Relaxed structures from a DFT study of these cases:
- MoCl5 adsorbed on a full inhibitor layer of (dimethylamino)trimethylsilane (bound by SiMe3(NMe2) → SiC3H9* + C2H6N*; 0.8 per nm²) on bare amorphous HfO2
- the reaction [C2H6N]* + MoCl5 → Cl* + [C2H6N]MoCl4* at a full inhibitor layer of (dimethylamino)trimethylsilane (bound by SiMe3(NMe2) → SiC3H9* + C2H6N*; 0.8 per nm²) on bare amorphous HfO2

They can include metastable forms and reference structures, such as a clean host or a free molecule. Learned potentials proposed many of the starting structures, and made any amorphous part.

A slab (C5Cl5H21Hf28MoNO59Si, net moment 1 μB), relaxed in r2SCAN+rVV10 with the first 49 atoms held:
121
Lattice="11.0452 0 0 -0.3012 10.8186 0 0 0 27.5" pbc="T T F"
H 3.936 6.808 6
O 4.147 7.473 6.655
H 0.503 1.544 7.021
H 2.618 3.776 7.005
O 1.034 0.885 7.479
O 1.971 3.436 7.627
H 6.892 8.544 7.691
O 1.544 9.102 7.869
O 9.528 8.735 8.066
Hf 3.057 7.979 8.209
H 4.377 10.627 8.22
O 2.018 6.307 8.3
O 4.565 9.685 8.312
O 6.901 8.257 8.61
Hf -0.088 9.996 8.559
O 10.165 4.413 8.75
Hf 2.333 1.742 8.914
O 4.261 1.958 8.916
Hf 1.026 4.792 8.981
H 6.879 6.044 8.958
O 9.872 0.572 9.287
O 6.962 5.309 9.578
O 7.571 2.533 9.751
Hf 8.725 8.243 9.782
O 1.72 0.124 9.932
Hf 5.617 9.168 10.042
O 1.548 3.061 10.13
Hf 8.717 4.309 10.109
O 3.958 7.954 10.117
Hf 5.618 2.347 10.356
O 9.403 6.454 10.389
O 10.53 9.066 10.431
O 5.564 0.263 10.567
Hf 8.797 1.012 10.78
O 7.66 9.826 10.836
O 0.983 5.385 10.872
O 5.046 4.194 10.951
O 6.887 7.56 10.973
O 9.74 2.813 11.215
Hf 6.206 5.764 11.69
O 1.466 8.172 11.661
Hf 0.733 10.249 11.7
Hf -0.152 6.857 11.828
Hf 0.517 3.438 11.92
O 7.726 4.499 11.956
O 4.279 2.079 12.061
O 6.846 1.814 12.203
Hf 3.387 7.977 12.179
O 5.192 9.052 12.168
O 9.852 0.147 12.324
O 0.884 1.435 12.274
O 4.139 6.117 12.265
O 10.325 5.009 12.603
O 2.845 10.211 12.604
Hf 5.102 0.292 12.731
Hf 3.965 4.075 12.689
Hf 7.379 8.73 12.736
O 9.384 8.052 12.81
O 2.094 3.694 13.163
O 6.727 6.887 13.4
Hf 7.494 3.082 13.589
O 5.737 4.349 13.631
O 6.637 10.434 13.605
O 0.471 9.848 13.68
O 0.435 6.81 13.863
Hf 10.751 1.038 13.985
O 3.133 8.083 14.216
O 10.953 3.106 14.258
O 8.743 1.654 14.411
O 8.368 4.722 14.631
Hf 10.401 5.116 14.6
O 4.433 0.163 14.809
O 1.645 1.17 14.821
O 3.469 4.919 14.806
Hf 10.291 8.477 14.762
Hf 2.218 10.068 14.773
O 7.943 8.636 14.913
O 6.205 2.427 15.043
Hf 1.943 3.203 15.22
Hf 7.587 6.537 15.165
Hf 7.741 10.731 15.243
O 9.75 10.406 15.35
Hf 2.213 6.732 15.43
Hf 5.18 4.198 15.695
O 9.577 6.743 15.658
O 1.06 8.478 15.749
O 1.032 5.018 15.765
O 3.728 2.68 15.953
O 6.209 5.792 16.274
Hf 5.162 1.237 16.447
H 4.453 8.536 16.471
O 6.828 0.206 16.699
H 8.794 2.997 16.869
O 2.086 10.613 16.882
N 3.336 6.859 17.09
H 8.706 4.709 17.343
O 5.781 3.107 17.442
C 4.277 7.932 17.37
Cl 1.053 2.517 17.526
C 8.628 3.681 17.707
H 5.247 7.523 17.675
H 2.466 5.173 18.022
C 3.243 5.921 18.2
H 3.919 8.587 18.169
H 9.445 3.528 18.416
H 4.198 5.401 18.364
Cl 10.239 10.561 18.368
Mo 1.735 0.181 18.465
Si 6.997 3.368 18.577
Cl 4.305 0.662 18.729
H 6.458 5.758 19.024
H 7.384 0.963 19.116
H 2.997 6.434 19.138
Cl 1.761 9.006 19.525
C 6.559 4.847 19.617
C 7.225 1.886 19.676
H 5.629 4.689 20.169
H 8.118 2.058 20.284
Cl 1.718 1.38 20.44
H 6.384 1.736 20.354
H 7.35 5.015 20.353

A slab (C5H21Hf28NO59Si), relaxed in r2SCAN+rVV10 with the first 49 atoms held:
115
Lattice="11.0452 0 0 -0.3012 10.8186 0 0 0 27.5" pbc="T T F"
H 3.936 6.808 6
O 4.147 7.473 6.655
H 0.503 1.544 7.021
H 2.618 3.776 7.005
O 1.034 0.885 7.479
O 1.971 3.436 7.627
H 6.892 8.544 7.691
O 1.544 9.102 7.869
O 9.528 8.735 8.066
Hf 3.057 7.979 8.209
H 4.377 10.627 8.22
O 2.018 6.307 8.3
O 4.565 9.685 8.312
O 6.901 8.257 8.61
Hf -0.088 9.996 8.559
O 10.165 4.413 8.75
Hf 2.333 1.742 8.914
O 4.261 1.958 8.916
Hf 1.026 4.792 8.981
H 6.879 6.044 8.958
O 9.872 0.572 9.287
O 6.962 5.309 9.578
O 7.571 2.533 9.751
Hf 8.725 8.243 9.782
O 1.72 0.124 9.932
Hf 5.617 9.168 10.042
O 1.548 3.061 10.13
Hf 8.717 4.309 10.109
O 3.958 7.954 10.117
Hf 5.618 2.347 10.356
O 9.403 6.454 10.389
O 10.53 9.066 10.431
O 5.564 0.263 10.567
Hf 8.797 1.012 10.78
O 7.66 9.826 10.836
O 0.983 5.385 10.872
O 5.046 4.194 10.951
O 6.887 7.56 10.973
O 9.74 2.813 11.215
Hf 6.206 5.764 11.69
O 1.466 8.172 11.661
Hf 0.733 10.249 11.7
Hf -0.152 6.857 11.828
Hf 0.517 3.438 11.92
O 7.726 4.499 11.956
O 4.279 2.079 12.061
O 6.846 1.814 12.203
Hf 3.387 7.977 12.179
O 5.192 9.052 12.168
O 9.822 0.149 12.343
O 0.876 1.43 12.325
O 4.142 6.116 12.259
O 2.829 10.171 12.525
Hf 5.102 0.283 12.648
O 10.33 5.021 12.609
Hf 4 4.074 12.685
Hf 7.384 8.725 12.748
O 9.405 8.048 12.841
O 2.115 3.657 13.118
O 6.731 6.878 13.404
Hf 7.436 3.069 13.632
O 5.735 4.376 13.643
O 6.635 10.427 13.593
O 0.457 9.884 13.732
O 0.471 6.787 13.909
Hf 10.703 1.006 14.024
O 10.931 3.105 14.23
O 3.161 8.085 14.261
O 4.403 0.374 14.531
O 8.693 1.638 14.475
Hf 10.373 5.12 14.601
O 8.366 4.697 14.663
O 3.449 4.876 14.759
Hf 10.296 8.514 14.793
O 7.891 8.62 14.934
Hf 2.297 10.135 14.897
O 1.518 1.185 15.033
O 6.123 2.462 15.076
Hf 1.915 3.244 15.081
Hf 7.547 6.508 15.181
Hf 7.631 10.712 15.283
Hf 2.171 6.749 15.411
O 9.672 10.391 15.44
O 9.55 6.743 15.655
Hf 5.108 4.117 15.769
O 0.993 4.929 15.805
O 1.055 8.483 15.815
O 3.554 2.702 16.069
O 6.198 5.703 16.309
Hf 4.845 1.052 16.382
O 6.607 0.12 16.668
H 4.439 8.161 16.71
O 3.088 10.583 16.688
H 8.548 2.428 17.169
N 3.104 6.598 17.215
H 8.48 4.176 17.402
O 5.508 2.932 17.543
C 4.061 7.635 17.592
C 8.377 3.213 17.911
H 1.971 5.067 18.106
H 4.923 7.192 18.106
H 3.602 8.387 18.246
C 2.703 5.828 18.38
Si 6.684 3.066 18.704
H 9.166 3.147 18.665
H 3.567 5.33 18.841
H 6.317 5.481 19.073
H 6.835 0.643 19.216
H 2.251 6.469 19.151
C 6.365 4.599 19.716
C 6.605 1.547 19.783
H 5.611 1.432 20.224
H 5.424 4.531 20.267
H 7.164 4.759 20.445
H 7.32 1.617 20.607

A slab (C5Cl5H21Hf28MoNO59Si, net moment 1 μB), relaxed in r2SCAN+rVV10 with the first 49 atoms held:
121
Lattice="11.0452 0 0 -0.3012 10.8186 0 0 0 27.5" pbc="T T F"
H 3.936 6.808 6
O 4.147 7.473 6.655
H 0.503 1.544 7.021
H 2.618 3.776 7.005
O 1.034 0.885 7.479
O 1.971 3.436 7.627
H 6.892 8.544 7.691
O 1.544 9.102 7.869
O 9.528 8.735 8.066
Hf 3.057 7.979 8.209
H 4.377 10.627 8.22
O 2.018 6.307 8.3
O 4.565 9.685 8.312
O 6.901 8.257 8.61
Hf -0.088 9.996 8.559
O 10.165 4.413 8.75
Hf 2.333 1.742 8.914
O 4.261 1.958 8.916
Hf 1.026 4.792 8.981
H 6.879 6.044 8.958
O 9.872 0.572 9.287
O 6.962 5.309 9.578
O 7.571 2.533 9.751
Hf 8.725 8.243 9.782
O 1.72 0.124 9.932
Hf 5.617 9.168 10.042
O 1.548 3.061 10.13
Hf 8.717 4.309 10.109
O 3.958 7.954 10.117
Hf 5.618 2.347 10.356
O 9.403 6.454 10.389
O 10.53 9.066 10.431
O 5.564 0.263 10.567
Hf 8.797 1.012 10.78
O 7.66 9.826 10.836
O 0.983 5.385 10.872
O 5.046 4.194 10.951
O 6.887 7.56 10.973
O 9.74 2.813 11.215
Hf 6.206 5.764 11.69
O 1.466 8.172 11.661
Hf 0.733 10.249 11.7
Hf -0.152 6.857 11.828
Hf 0.517 3.438 11.92
O 7.726 4.499 11.956
O 4.279 2.079 12.061
O 6.846 1.814 12.203
Hf 3.387 7.977 12.179
O 5.192 9.052 12.168
O 9.857 0.155 12.319
O 0.889 1.441 12.29
O 4.137 6.114 12.271
O 10.339 5.012 12.615
O 2.832 10.208 12.6
Hf 5.116 0.3 12.724
Hf 3.966 4.072 12.694
Hf 7.381 8.723 12.738
O 9.388 8.053 12.818
O 2.091 3.7 13.169
O 6.722 6.882 13.401
Hf 7.479 3.071 13.602
O 5.736 4.339 13.637
O 6.653 10.437 13.582
O 0.463 9.856 13.682
O 0.44 6.826 13.879
Hf 10.744 1.037 13.995
O 3.135 8.079 14.211
O -0.084 3.108 14.294
O 8.739 1.658 14.422
O 8.374 4.721 14.621
Hf 10.405 5.123 14.612
O 4.452 0.159 14.741
O 3.47 4.895 14.836
Hf 10.29 8.489 14.769
Hf 2.236 10.09 14.756
O 1.627 1.157 14.865
O 7.925 8.636 14.915
O 6.177 2.37 15.027
Hf 1.941 3.222 15.232
Hf 7.581 6.526 15.166
Hf 7.7 10.737 15.243
O 9.716 10.406 15.345
Hf 2.22 6.759 15.438
Hf 5.197 4.139 15.701
O 9.573 6.751 15.663
O 1.036 5.034 15.785
O 1.083 8.532 15.765
O 3.724 2.659 15.962
O 6.228 5.739 16.275
H 4.621 8.51 16.321
Hf 5.056 1.159 16.482
O 6.746 0.148 16.684
H 8.845 3.026 16.787
O 2.539 10.747 16.874
N 3.422 6.936 17.039
H 8.706 4.724 17.3
C 4.421 7.971 17.254
O 5.815 3.038 17.427
Cl 1.168 2.518 17.584
C 8.665 3.687 17.641
H 5.366 7.528 17.584
H 2.554 5.265 18
H 4.11 8.69 18.019
C 3.37 5.981 18.136
H 4.314 5.423 18.227
Cl 10.541 10.424 18.195
H 9.492 3.545 18.341
Mo 1.986 0.178 18.441
Si 7.056 3.304 18.531
Cl 4.426 0.817 18.922
H 7.496 0.895 19.029
H 6.495 5.674 19.042
H 3.209 6.478 19.1
Cl 2.048 8.993 19.452
C 7.397 1.819 19.601
C 6.599 4.749 19.611
H 8.35 1.996 20.108
H 5.664 4.566 20.146
Cl 1.727 1.273 20.447
H 6.637 1.666 20.367
H 7.38 4.904 20.361

A slab (C5H21Hf28NO59Si), relaxed in r2SCAN+rVV10 with the first 49 atoms held:
115
Lattice="11.0452 0 0 -0.3012 10.8186 0 0 0 27.5" pbc="T T F"
H 3.936 6.808 6
O 4.147 7.473 6.655
H 0.503 1.544 7.021
H 2.618 3.776 7.005
O 1.034 0.885 7.479
O 1.971 3.436 7.627
H 6.892 8.544 7.691
O 1.544 9.102 7.869
O 9.528 8.735 8.066
Hf 3.057 7.979 8.209
H 4.377 10.627 8.22
O 2.018 6.307 8.3
O 4.565 9.685 8.312
O 6.901 8.257 8.61
Hf -0.088 9.996 8.559
O 10.165 4.413 8.75
Hf 2.333 1.742 8.914
O 4.261 1.958 8.916
Hf 1.026 4.792 8.981
H 6.879 6.044 8.958
O 9.872 0.572 9.287
O 6.962 5.309 9.578
O 7.571 2.533 9.751
Hf 8.725 8.243 9.782
O 1.72 0.124 9.932
Hf 5.617 9.168 10.042
O 1.548 3.061 10.13
Hf 8.717 4.309 10.109
O 3.958 7.954 10.117
Hf 5.618 2.347 10.356
O 9.403 6.454 10.389
O 10.53 9.066 10.431
O 5.564 0.263 10.567
Hf 8.797 1.012 10.78
O 7.66 9.826 10.836
O 0.983 5.385 10.872
O 5.046 4.194 10.951
O 6.887 7.56 10.973
O 9.74 2.813 11.215
Hf 6.206 5.764 11.69
O 1.466 8.172 11.661
Hf 0.733 10.249 11.7
Hf -0.152 6.857 11.828
Hf 0.517 3.438 11.92
O 7.726 4.499 11.956
O 4.279 2.079 12.061
O 6.846 1.814 12.203
Hf 3.387 7.977 12.179
O 5.192 9.052 12.168
O 9.823 0.15 12.342
O 0.876 1.431 12.325
O 4.142 6.116 12.259
O 2.828 10.173 12.524
Hf 5.101 0.283 12.648
O 10.332 5.021 12.61
Hf 4.001 4.074 12.687
Hf 7.383 8.724 12.748
O 9.403 8.047 12.84
O 2.115 3.657 13.118
O 6.73 6.877 13.405
Hf 7.437 3.068 13.631
O 5.736 4.373 13.644
O 6.635 10.426 13.593
O 0.455 9.884 13.731
O 0.47 6.789 13.91
Hf 10.703 1.007 14.024
O 10.933 3.106 14.234
O 3.157 8.087 14.26
O 4.402 0.375 14.531
O 8.694 1.638 14.474
Hf 10.375 5.121 14.602
O 8.367 4.697 14.664
O 3.453 4.868 14.762
Hf 10.293 8.515 14.792
O 7.892 8.62 14.934
Hf 2.296 10.139 14.895
O 1.52 1.185 15.031
O 6.126 2.456 15.075
Hf 1.918 3.247 15.084
Hf 7.548 6.507 15.183
Hf 7.631 10.712 15.282
Hf 2.165 6.759 15.417
O 9.672 10.393 15.44
O 9.55 6.743 15.657
Hf 5.112 4.11 15.771
O 0.996 4.934 15.805
O 1.051 8.487 15.816
O 3.555 2.698 16.072
O 6.2 5.699 16.311
Hf 4.845 1.048 16.383
O 6.606 0.112 16.668
O 3.087 10.58 16.687
H 4.389 8.229 16.761
H 8.564 2.389 17.184
N 3.105 6.609 17.217
H 8.478 4.139 17.389
O 5.514 2.918 17.544
C 4.046 7.649 17.621
C 8.384 3.184 17.913
H 2.021 5.021 18.073
H 4.93 7.203 18.093
H 3.584 8.354 18.322
C 2.732 5.795 18.361
Si 6.692 3.035 18.706
H 9.172 3.137 18.669
H 3.614 5.312 18.805
H 6.361 5.452 19.101
H 6.834 0.607 19.197
H 2.268 6.402 19.151
C 6.381 4.56 19.732
C 6.604 1.507 19.772
H 5.608 1.39 20.207
H 5.429 4.498 20.263
H 7.168 4.696 20.479
H 7.315 1.567 20.6

A slab (C5Cl5H21Hf28MoNO59Si, net moment 1 μB), relaxed in r2SCAN+rVV10 with the first 49 atoms held:
121
Lattice="11.0452 0 0 -0.3012 10.8186 0 0 0 27.5" pbc="T T F"
H 3.936 6.808 6
O 4.147 7.473 6.655
H 0.503 1.544 7.021
H 2.618 3.776 7.005
O 1.034 0.885 7.479
O 1.971 3.436 7.627
H 6.892 8.544 7.691
O 1.544 9.102 7.869
O 9.528 8.735 8.066
Hf 3.057 7.979 8.209
H 4.377 10.627 8.22
O 2.018 6.307 8.3
O 4.565 9.685 8.312
O 6.901 8.257 8.61
Hf -0.088 9.996 8.559
O 10.165 4.413 8.75
Hf 2.333 1.742 8.914
O 4.261 1.958 8.916
Hf 1.026 4.792 8.981
H 6.879 6.044 8.958
O 9.872 0.572 9.287
O 6.962 5.309 9.578
O 7.571 2.533 9.751
Hf 8.725 8.243 9.782
O 1.72 0.124 9.932
Hf 5.617 9.168 10.042
O 1.548 3.061 10.13
Hf 8.717 4.309 10.109
O 3.958 7.954 10.117
Hf 5.618 2.347 10.356
O 9.403 6.454 10.389
O 10.53 9.066 10.431
O 5.564 0.263 10.567
Hf 8.797 1.012 10.78
O 7.66 9.826 10.836
O 0.983 5.385 10.872
O 5.046 4.194 10.951
O 6.887 7.56 10.973
O 9.74 2.813 11.215
Hf 6.206 5.764 11.69
O 1.466 8.172 11.661
Hf 0.733 10.249 11.7
Hf -0.152 6.857 11.828
Hf 0.517 3.438 11.92
O 7.726 4.499 11.956
O 4.279 2.079 12.061
O 6.846 1.814 12.203
Hf 3.387 7.977 12.179
O 5.192 9.052 12.168
O 9.911 0.164 12.297
O 0.937 1.488 12.334
O 4.135 6.104 12.321
O 2.828 10.197 12.46
Hf 5.097 0.262 12.617
Hf 3.992 3.954 12.734
O 10.346 5.042 12.654
Hf 7.387 8.739 12.735
O 9.427 8.054 12.846
O 2.063 3.993 13.198
O 6.704 6.927 13.401
O 6.688 10.461 13.541
Hf 7.46 3.109 13.622
O 5.706 4.42 13.663
O 0.475 9.911 13.731
Hf 10.746 1.037 14.005
O 0.527 6.772 14
O 3.095 8.144 14.223
O -0.018 3.148 14.282
O 8.76 1.68 14.365
O 4.516 0.119 14.512
O 8.336 4.844 14.497
Hf 10.33 5.114 14.67
Hf 10.285 8.564 14.783
O 3.843 2.709 14.875
O 7.926 8.693 14.911
Hf 2.302 10.179 14.935
O 1.579 1.204 14.954
O 6.366 2.585 15.233
Hf 1.935 3.214 15.168
Hf 7.562 6.592 15.164
Hf 7.652 10.79 15.235
O 3.319 5.119 15.307
Hf 2.175 6.902 15.425
O 9.687 10.452 15.427
Hf 5.126 4.244 15.742
O 9.548 6.809 15.662
O 1.02 8.598 15.852
Hf 4.896 1.13 16.201
O 0.867 5.104 16.175
O 6.259 5.761 16.315
O 6.577 0.15 16.587
O 3.334 0.048 16.67
Cl 9.489 3.731 16.892
Cl 3.518 7.553 17.32
O 4.892 2.984 17.401
Cl 1.628 2.633 17.605
Mo 0.316 4.77 18.088
H 10.469 8.459 18.152
H 8.501 5.536 18.382
H 8.538 7.322 18.421
H 1.02 7.728 18.376
N 10.419 6.391 18.47
H 7.704 2.431 18.572
C -0.016 7.693 18.697
C 9.003 6.404 18.795
H 6.462 5.247 18.867
Si 5.343 3.059 19.035
H 6.771 1.015 19.059
C 6.914 2.083 19.241
Cl 2.125 5.429 19.281
H 4.779 5.475 19.301
C 5.649 4.84 19.469
H 3.731 1.29 19.657
H -0.072 7.927 19.767
Cl 10.431 3.651 19.882
H 8.889 6.382 19.886
C 4.007 2.27 20.058
H 3.102 2.874 20.109
H 7.279 2.2 20.266
H 5.93 4.92 20.522
H 4.376 2.118 21.076

A slab (C3ClH15Hf28O59Si), relaxed in r2SCAN+rVV10 with the first 49 atoms held:
107
Lattice="11.0452 0 0 -0.3012 10.8186 0 0 0 27.5" pbc="T T F"
H 3.936 6.808 6
O 4.147 7.473 6.655
H 0.503 1.544 7.021
H 2.618 3.776 7.005
O 1.034 0.885 7.479
O 1.971 3.436 7.627
H 6.892 8.544 7.691
O 1.544 9.102 7.869
O 9.528 8.735 8.066
Hf 3.057 7.979 8.209
H 4.377 10.627 8.22
O 2.018 6.307 8.3
O 4.565 9.685 8.312
O 6.901 8.257 8.61
Hf -0.088 9.996 8.559
O 10.165 4.413 8.75
Hf 2.333 1.742 8.914
O 4.261 1.958 8.916
Hf 1.026 4.792 8.981
H 6.879 6.044 8.958
O 9.872 0.572 9.287
O 6.962 5.309 9.578
O 7.571 2.533 9.751
Hf 8.725 8.243 9.782
O 1.72 0.124 9.932
Hf 5.617 9.168 10.042
O 1.548 3.061 10.13
Hf 8.717 4.309 10.109
O 3.958 7.954 10.117
Hf 5.618 2.347 10.356
O 9.403 6.454 10.389
O 10.53 9.066 10.431
O 5.564 0.263 10.567
Hf 8.797 1.012 10.78
O 7.66 9.826 10.836
O 0.983 5.385 10.872
O 5.046 4.194 10.951
O 6.887 7.56 10.973
O 9.74 2.813 11.215
Hf 6.206 5.764 11.69
O 1.466 8.172 11.661
Hf 0.733 10.249 11.7
Hf -0.152 6.857 11.828
Hf 0.517 3.438 11.92
O 7.726 4.499 11.956
O 4.279 2.079 12.061
O 6.846 1.814 12.203
Hf 3.387 7.977 12.179
O 5.192 9.052 12.168
O 9.925 0.177 12.288
O 4.161 6.113 12.318
O 0.968 1.491 12.359
O 2.825 10.189 12.47
Hf 5.107 0.264 12.611
O 10.317 5.052 12.607
Hf 7.392 8.721 12.74
Hf 4.015 3.954 12.755
O 9.418 8.081 12.841
O 2.058 4.023 13.155
O 6.767 6.885 13.41
O 6.696 10.449 13.548
Hf 7.472 3.104 13.636
O 5.755 4.42 13.652
O 0.476 9.941 13.741
O 0.491 6.841 13.936
Hf 10.733 1.039 14.012
O -0.081 3.138 14.188
O 3.079 8.122 14.262
O 8.737 1.655 14.41
O 4.512 0.104 14.5
Hf 10.381 5.163 14.593
O 8.386 4.73 14.681
O 3.827 2.755 14.752
Hf 10.287 8.569 14.793
O 7.913 8.662 14.937
Hf 2.284 10.14 14.923
Hf 1.904 3.277 15.038
O 1.499 1.255 15.083
O 3.429 5.191 15.153
Hf 7.585 6.558 15.194
O 6.34 2.589 15.254
Hf 7.644 10.751 15.254
Hf 2.1 6.806 15.437
O 9.677 10.443 15.433
Hf 5.127 4.264 15.711
O 9.578 6.793 15.657
O 0.947 4.97 15.801
O 1.024 8.602 15.835
Hf 4.9 1.123 16.159
O 6.243 5.776 16.334
O 6.573 0.17 16.609
O 3.327 0.045 16.65
O 4.651 2.975 17.312
H 1.839 2.152 17.516
H 1.804 3.967 17.726
Cl 2.951 7.019 17.669
C 2.016 3 18.197
Si 3.797 2.928 18.763
H 3.789 0.453 19.031
H 1.282 2.892 18.999
H 4.185 5.311 19.3
C 4.186 1.307 19.585
H 5.265 1.175 19.705
C 4.315 4.359 19.815
H 5.366 4.258 20.097
H 3.748 1.283 20.586
H 3.727 4.394 20.735

A molecule (C2Cl4H6MoN, net moment 1 μB), relaxed in r2SCAN+rVV10:
14
C2Cl4H6MoN
C -0.883 1.478 0.026
N -0.261 0.169 0.069
C -1.261 -0.86 0.293
H -1.62 1.507 -0.785
H -0.149 2.259 -0.128
H -1.42 1.659 0.963
H -1.965 -0.877 -0.547
H -1.823 -0.64 1.207
H -0.81 -1.844 0.386
Mo 1.583 -0.427 -0.219
Cl 2.258 1.717 -0.407
Cl 0.919 -1.595 -2.039
Cl 3.793 -1.12 -0.622
Cl 1.639 -1.427 1.803
